Relaxed crystal structures

Y4Rh9Ge5 (R-3m), relaxed in r2SCAN:
{"group": "R-3m", "cell": {"a": 5.537, "c": 34.575}, "sites": [["Y", "6c", 0, 0, 0.3522], ["Y", "6c", 0, 0, 0.4497], ["Rh", "9d", 0.5, 0, 0.5], ["Rh", "18h", 0.1655, 0.8345, 0.7236], ["Ge", "3a", 0, 0, 0], ["Ge", "6c", 0, 0, 0.1112], ["Ge", "6c", 0, 0, 0.222]]}

Y2Nb3Ge4 (P21/c), relaxed in r2SCAN:
{"group": "P2_1/c", "cell": {"a": 7.163, "b": 7.158, "c": 7.021, "beta": 109.41}, "sites": [["Y", "4e", 0.1877, 0.3285, 0.06], ["Nb", "4e", 0.7436, 0.3246, 0.2535], ["Nb", "2b", 0.5, 0, 0], ["Ge", "4e", 0.4923, 0.3697, 0.8667], ["Ge", "4e", 0.9154, 0.0382, 0.1417]]}

Y3Rh2B14 (P2/m), relaxed in r2SCAN:
{"group": "P2/m", "cell": {"a": 5.874, "b": 3.79, "c": 8.731, "beta": 100.22}, "sites": [["Y", "2m", 0.0827, 0, 0.3042], ["Y", "1d", 0.5, 0, 0], ["Rh", "2m", 0.6112, 0, 0.3721], ["B", "2i", 0, 0.2038, 0], ["B", "2n", 0.1891, 0.5, 0.099], ["B", "2n", 0.8741, 0.5, 0.1059], ["B", "2n", 0.421, 0.5, 0.2436], ["B", "2n", 0.7197, 0.5, 0.2521], ["B", "2n", 0.3723, 0.5, 0.4369], ["B", "2n", 0.8522, 0.5, 0.4608]]}

Y2RhB6 (Pmma), relaxed in r2SCAN:
{"group": "Pmma", "cell": {"a": 6.17, "b": 3.666, "c": 8.596}, "sites": [["Y", "2e", 0.25, 0, 0.8655], ["Y", "2c", 0, 0, 0.5], ["Rh", "2e", 0.25, 0, 0.2107], ["B", "4j", 0.0912, 0.5, 0.0826], ["B", "4j", 0.0124, 0.5, 0.2802], ["B", "2f", 0.25, 0.5, 0.3903], ["B", "2f", 0.25, 0.5, 0.6284]]}

YRh2B6 (Immm), relaxed in r2SCAN:
{"group": "Immm", "cell": {"a": 6.453, "b": 8.472, "c": 3.298}, "sites": [["Y", "2a", 0, 0, 0], ["Rh", "4h", 0, 0.3353, 0.5], ["B", "8n", 0.2376, 0.3107, 0], ["B", "4f", 0.1543, 0.5, 0]]}
